Relaxed structures: P42/mnm TiO2(100) on R-3c Ba3W2O9(11-20)

6 cells of TiO2(100) on 1 of Ba3W2O9(11-20), with [012] along [1-10-1]; the film is strained by +0.6% and −1.4% in the plane and +0.5% along its normal. The learned potential PET-MAD placed the film on the substrate, for up to three pairs of terminations. DFT then relaxed up to 6 Å on each side of the interface, with the rest of the substrate held and the rest of the film rigid, and the same atoms of each slab alone.

The interface (24 Ba, 168 O, 48 Ti and 16 W atoms), relaxed in r2SCAN+rVV10:
256
Lattice="7.4355 0 0 1.1505 10.8538 0 0 0 51.84" pbc="T T F"
O 4.464 1.005 6.787
O 7.255 4.43 6.79
O 2.724 8.14 6.892
Ba 2.149 2.719 6.969
Ba 5.052 6.382 6.954
Ba 7.838 9.904 6.954
O 2.521 5.45 7.547
O 7.627 7.282 7.538
O 5.259 9.002 7.543
O 2.929 10.826 7.551
O 6.897 1.887 7.738
O 4.831 3.538 7.744
W 1.82 6.961 8.271
W 3.626 9.315 8.275
W 4.969 1.579 8.392
W 6.759 3.844 8.393
O 3.739 7.344 9.052
O 1.71 8.93 9.054
O 5.578 0.059 9.215
O 3.359 1.84 9.228
O 0.939 3.585 9.221
O 6.157 5.365 9.217
O 5.867 2.712 9.918
O 1.367 6.413 9.944
O 4.078 9.866 9.948
Ba 0.675 0.909 10.083
Ba 3.624 4.524 10.083
Ba 6.442 8.142 10.115
Ba 2.722 8.14 11.722
Ba 4.411 0.922 11.771
Ba 7.317 4.505 11.771
O 5.044 6.389 11.798
O 7.835 9.892 11.798
O 2.147 2.713 11.964
O 1.874 0.074 12.624
O 7.082 1.836 12.611
O 4.647 3.591 12.611
O 2.419 5.353 12.624
O 7.441 7.348 12.701
O 5.439 8.932 12.701
W 1.238 1.565 13.438
W 3.055 3.862 13.438
W 5.531 6.992 13.438
W 7.348 9.289 13.438
O 3.148 1.922 14.175
O 1.145 3.505 14.175
O 6.167 5.5 14.251
O 3.94 7.263 14.264
O 1.504 9.018 14.264
O 6.712 10.78 14.251
O 6.44 8.14 14.911
O 0.751 0.962 15.077
O 3.542 4.465 15.077
Ba 1.269 6.349 15.105
Ba 4.175 9.932 15.105
Ba 5.864 2.713 15.154
O 4.469 0.962 16.848
Ba 2.147 2.713 16.772
O 7.26 4.465 16.848
Ba 4.986 6.349 16.821
Ba 7.893 9.932 16.821
O 2.722 8.14 17.014
O 2.449 5.5 17.675
O 7.657 7.263 17.661
O 5.222 9.018 17.661
O 2.994 10.78 17.675
O 6.865 1.922 17.751
O 4.863 3.505 17.751
W 4.956 1.565 18.488
W 6.773 3.862 18.488
W 1.813 6.992 18.488
W 3.63 9.289 18.488
O 3.723 7.348 19.225
O 1.721 8.932 19.225
O 5.592 0.074 19.301
O 3.364 1.836 19.314
O 0.929 3.591 19.314
O 6.137 5.353 19.301
O 5.864 2.713 19.962
O 1.326 6.389 20.128
O 4.117 9.892 20.128
Ba 0.693 0.922 20.155
Ba 3.6 4.505 20.155
Ba 6.44 8.14 20.204
Ba 2.733 8.17 21.829
Ba 4.42 0.839 21.864
O 2.287 2.908 21.923
Ba 7.279 4.549 21.866
O 5.019 6.288 21.925
O 7.746 9.842 21.86
O 1.807 0.054 22.684
O 7.078 1.797 22.66
O 7.401 7.315 22.76
O 5.364 8.857 22.778
O 4.616 3.578 23.123
O 2.368 5.33 23.1
W 2.855 3.646 23.502
W 7.312 9.252 23.531
W 5.498 6.917 23.574
W 1.071 1.369 23.702
O 2.962 1.764 24.188
O 1.002 3.319 24.187
O 1.524 8.986 24.209
O 6.593 10.771 24.199
O 6.256 5.439 24.3
O 3.894 7.219 24.32
O 6.42 8.108 24.956
O 0.5 0.723 25.223
Ba 1.301 6.556 25.213
Ba 4.289 9.85 25.173
Ba 5.926 2.941 25.302
O 3.164 4.014 25.776
O 3.087 1.48 26.96
O 0.666 3.443 26.968
O 5.919 5.098 27.096
O 3.553 7.017 27.071
O 1.302 8.676 27.089
O 6.316 10.527 27.095
Ti 2.54 3.263 27.236
Ti 5.052 6.45 28.007
Ti 7.856 10.053 27.98
Ti 4.421 1.059 28.143
Ti 7.413 4.651 28.167
Ti 2.764 8.3 28.189
O 4.142 2.963 28.615
O 1.874 4.784 28.629
O 6.347 1.073 28.712
O 2.355 10.122 28.749
O 6.951 6.527 28.762
O 4.67 8.316 28.79
O 4.308 5.526 29.393
O 7.159 9.132 29.405
O 3.692 0.083 29.478
O 1.393 1.856 29.473
O 6.603 3.694 29.467
O 2.005 7.326 29.492
Ti 1.881 0.262 30.227
Ti 7.15 1.954 30.199
Ti 4.777 3.72 30.246
Ti 2.502 5.557 30.243
Ti 7.624 7.415 30.279
Ti 5.301 9.207 30.329
O 0.2 0.356 31.145
O 5.323 2.169 31.102
O 3.083 3.969 31.096
O 0.805 5.768 31.098
O 5.959 7.615 31.157
O 3.653 9.394 31.155
O 2.793 1.269 31.722
O 0.506 3.083 31.717
O 5.66 4.898 31.681
O 3.381 6.688 31.691
O 1.081 8.502 31.709
O 6.236 10.317 31.702
Ti 4.496 1.065 32.584
Ti 2.209 2.874 32.584
Ti 7.358 4.683 32.584
Ti 5.071 6.492 32.584
Ti 2.784 8.301 32.584
Ti 7.933 10.11 32.584
O 6.197 0.869 33.489
O 3.91 2.678 33.489
O 1.623 4.487 33.489
O 6.772 6.296 33.489
O 4.485 8.105 33.489
O 2.199 9.914 33.489
O 1.334 1.775 33.983
O 6.483 3.584 33.983
O 4.196 5.393 33.983
O 1.91 7.202 33.983
O 7.058 9.011 33.983
O 4.771 10.819 33.983
Ti 1.92 0.161 34.888
Ti 7.069 1.97 34.888
Ti 4.782 3.779 34.888
Ti 2.495 5.588 34.888
Ti 7.644 7.397 34.888
Ti 5.357 9.206 34.888
O 0.219 0.358 35.794
O 5.368 2.167 35.794
O 3.081 3.976 35.794
O 0.794 5.785 35.794
O 5.943 7.594 35.794
O 3.656 9.403 35.794
O 2.795 1.262 36.286
O 0.509 3.071 36.286
O 5.657 4.88 36.286
O 3.371 6.689 36.286
O 1.084 8.498 36.286
O 6.233 10.307 36.286
Ti 4.496 1.065 37.193
Ti 2.209 2.874 37.193
Ti 7.358 4.683 37.193
Ti 5.071 6.492 37.193
Ti 2.784 8.301 37.193
Ti 7.933 10.11 37.193
O 6.197 0.869 38.097
O 3.91 2.678 38.097
O 1.623 4.487 38.097
O 6.772 6.296 38.097
O 4.485 8.105 38.097
O 2.199 9.914 38.097
O 1.334 1.775 38.592
O 6.483 3.584 38.592
O 4.196 5.393 38.592
O 1.91 7.202 38.592
O 7.058 9.011 38.592
O 4.771 10.819 38.592
Ti 1.92 0.161 39.497
Ti 7.069 1.97 39.497
Ti 4.782 3.779 39.497
Ti 2.495 5.588 39.497
Ti 7.644 7.397 39.497
Ti 5.357 9.206 39.497
O 0.249 0.4 40.41
O 5.397 2.209 40.41
O 3.111 4.018 40.41
O 0.824 5.827 40.41
O 5.973 7.636 40.41
O 3.686 9.445 40.41
O 2.821 1.302 40.917
O 0.534 3.111 40.917
O 5.683 4.92 40.917
O 3.396 6.729 40.917
O 1.109 8.538 40.917
O 6.258 10.347 40.917
Ti 4.47 1.047 41.823
Ti 2.183 2.856 41.823
Ti 7.332 4.665 41.823
Ti 5.045 6.474 41.823
Ti 2.758 8.283 41.823
Ti 7.907 10.092 41.823
O 6.263 0.953 42.696
O 3.976 2.762 42.696
O 1.689 4.571 42.696
O 6.838 6.38 42.696
O 4.551 8.189 42.696
O 2.264 9.998 42.696
O 3.759 0.133 43.278
O 1.472 1.942 43.278
O 6.621 3.751 43.278
O 4.334 5.56 43.278
O 2.047 7.369 43.278
O 7.196 9.178 43.278
Ti 1.871 0.101 44.062
Ti 7.02 1.91 44.062
Ti 4.733 3.719 44.062
Ti 2.447 5.527 44.062
Ti 7.595 7.336 44.062
Ti 5.309 9.145 44.062
O 0.423 0.618 45.057
O 5.571 2.427 45.057
O 3.284 4.236 45.057
O 0.998 6.045 45.057
O 6.147 7.854 45.057
O 3.86 9.663 45.057

The strained slab of P42/mnm TiO2(100) alone (96 O and 48 Ti atoms), relaxed in r2SCAN+rVV10:
144
Lattice="7.4355 0 0 1.1505 10.8538 0 0 0 32" pbc="T T F"
O 2.987 1.513 6.985
O 0.701 3.322 6.985
O 5.85 5.131 6.984
O 3.563 6.939 6.985
O 1.276 8.749 6.984
O 6.425 10.558 6.984
Ti 4.44 0.999 7.975
Ti 2.153 2.808 7.976
Ti 7.302 4.617 7.975
Ti 5.015 6.426 7.975
Ti 2.729 8.235 7.975
Ti 7.878 10.044 7.975
O 6.322 1.028 8.765
O 4.035 2.837 8.765
O 1.748 4.646 8.765
O 6.897 6.455 8.765
O 4.61 8.264 8.764
O 2.323 10.073 8.765
O 3.684 0.044 9.352
O 1.398 1.853 9.352
O 6.546 3.662 9.352
O 4.26 5.471 9.352
O 1.973 7.28 9.352
O 7.122 9.089 9.352
Ti 1.897 0.134 10.218
Ti 7.047 1.945 10.215
Ti 4.759 3.752 10.218
Ti 2.473 5.563 10.215
Ti 7.621 7.37 10.218
Ti 5.336 9.181 10.215
O 0.235 0.383 11.122
O 5.384 2.192 11.122
O 3.096 4.001 11.122
O 0.81 5.81 11.122
O 5.958 7.619 11.122
O 3.672 9.428 11.122
O 2.81 1.289 11.638
O 0.523 3.098 11.638
O 5.672 4.907 11.638
O 3.385 6.716 11.638
O 1.099 8.525 11.638
O 6.247 10.334 11.638
Ti 4.491 1.06 12.544
Ti 2.204 2.869 12.544
Ti 7.353 4.678 12.544
Ti 5.066 6.487 12.544
Ti 2.779 8.296 12.544
Ti 7.928 10.105 12.544
O 6.191 0.864 13.449
O 3.905 2.673 13.449
O 1.618 4.482 13.449
O 6.767 6.291 13.449
O 4.48 8.1 13.449
O 2.193 9.909 13.449
O 1.329 1.77 13.944
O 6.478 3.579 13.944
O 4.191 5.388 13.944
O 1.904 7.197 13.944
O 7.053 9.006 13.944
O 4.766 10.815 13.944
Ti 1.915 0.156 14.848
Ti 7.064 1.965 14.848
Ti 4.777 3.774 14.848
Ti 2.49 5.583 14.848
Ti 7.639 7.392 14.848
Ti 5.352 9.201 14.848
O 0.214 0.353 15.754
O 5.362 2.162 15.754
O 3.076 3.971 15.754
O 0.789 5.78 15.754
O 5.938 7.589 15.754
O 3.651 9.398 15.754
O 2.79 1.257 16.247
O 0.503 3.066 16.247
O 5.652 4.875 16.247
O 3.365 6.684 16.247
O 1.079 8.493 16.247
O 6.227 10.302 16.247
Ti 4.491 1.06 17.153
Ti 2.204 2.869 17.153
Ti 7.353 4.678 17.153
Ti 5.066 6.487 17.153
Ti 2.779 8.296 17.153
Ti 7.928 10.105 17.153
O 6.191 0.864 18.057
O 3.905 2.673 18.057
O 1.618 4.482 18.057
O 6.767 6.291 18.057
O 4.48 8.1 18.057
O 2.193 9.909 18.057
O 1.329 1.77 18.552
O 6.478 3.579 18.552
O 4.191 5.388 18.552
O 1.904 7.197 18.552
O 7.053 9.006 18.552
O 4.766 10.815 18.552
Ti 1.915 0.156 19.457
Ti 7.064 1.965 19.457
Ti 4.777 3.774 19.457
Ti 2.49 5.583 19.457
Ti 7.639 7.392 19.457
Ti 5.352 9.201 19.457
O 0.244 0.396 20.37
O 5.392 2.204 20.37
O 3.106 4.013 20.37
O 0.819 5.822 20.37
O 5.968 7.631 20.37
O 3.681 9.44 20.37
O 2.816 1.297 20.877
O 0.529 3.106 20.877
O 5.678 4.915 20.877
O 3.391 6.724 20.877
O 1.104 8.533 20.877
O 6.253 10.342 20.877
Ti 4.464 1.042 21.783
Ti 2.178 2.851 21.783
Ti 7.326 4.66 21.783
Ti 5.04 6.469 21.783
Ti 2.753 8.278 21.783
Ti 7.902 10.087 21.783
O 6.257 0.949 22.656
O 3.971 2.757 22.656
O 1.684 4.566 22.656
O 6.833 6.375 22.656
O 4.546 8.184 22.656
O 2.259 9.993 22.656
O 3.753 0.128 23.238
O 1.467 1.937 23.238
O 6.615 3.746 23.238
O 4.329 5.555 23.238
O 2.042 7.364 23.238
O 7.191 9.173 23.238
Ti 1.866 0.096 24.022
Ti 7.015 1.905 24.022
Ti 4.728 3.713 24.022
Ti 2.441 5.522 24.022
Ti 7.59 7.331 24.022
Ti 5.303 9.14 24.022
O 0.417 0.613 25.017
O 5.566 2.422 25.017
O 3.279 4.231 25.017
O 0.993 6.04 25.017
O 6.141 7.849 25.017
O 3.854 9.658 25.017
